Relaxed crystal structures

LaBiOS2 (P4/nmm), relaxed in rev-vdW-DF2:
{"group": "P4/nmm", "origin": 2, "cell": {"a": 4.039, "c": 13.991}, "sites": [["La", "2c", 0.25, 0.25, 0.0893], ["Bi", "2c", 0.25, 0.25, 0.6301], ["O", "2a", 0.75, 0.25, 0], ["S", "2c", 0.25, 0.25, 0.3925], ["S", "2c", 0.25, 0.25, 0.8097]]}

Rb2MgBiBr (P4/nmm), relaxed in rev-vdW-DF2:
{"group": "P4/nmm", "origin": 2, "cell": {"a": 4.926, "c": 15.814}, "sites": [["Bi", "2c", 0.25, 0.25, 0.1099], ["Br", "2c", 0.25, 0.25, 0.5999], ["Mg", "2a", 0.75, 0.25, 0], ["Rb", "2c", 0.25, 0.25, 0.3841], ["Rb", "2c", 0.25, 0.25, 0.8112]]}

Rb2CaBiI (P4/nmm), relaxed in rev-vdW-DF2:
{"group": "P4/nmm", "origin": 2, "cell": {"a": 5.302, "c": 16.267}, "sites": [["Bi", "2c", 0.25, 0.25, 0.1126], ["I", "2c", 0.25, 0.25, 0.5981], ["Ca", "2a", 0.75, 0.25, 0], ["Rb", "2c", 0.25, 0.25, 0.3741], ["Rb", "2c", 0.25, 0.25, 0.8132]]}

RbKCaAuBi (P4/nmm), relaxed in r2SCAN:
{"group": "P4/nmm", "origin": 2, "cell": {"a": 5.229, "c": 15.564}, "sites": [["Bi", "2c", 0.25, 0.25, 0.1196], ["Au", "2c", 0.25, 0.25, 0.5987], ["Ca", "2a", 0.75, 0.25, 0], ["Rb", "2c", 0.25, 0.25, 0.3787], ["K", "2c", 0.25, 0.25, 0.8039]]}

LaBiOSe2 (P4/nmm), relaxed in rev-vdW-DF2:
{"group": "P4/nmm", "origin": 2, "cell": {"a": 4.134, "c": 14.663}, "sites": [["La", "2c", 0.25, 0.25, 0.0825], ["Bi", "2c", 0.25, 0.25, 0.6326], ["O", "2a", 0.75, 0.25, 0], ["Se", "2c", 0.25, 0.25, 0.3995], ["Se", "2c", 0.25, 0.25, 0.8137]]}
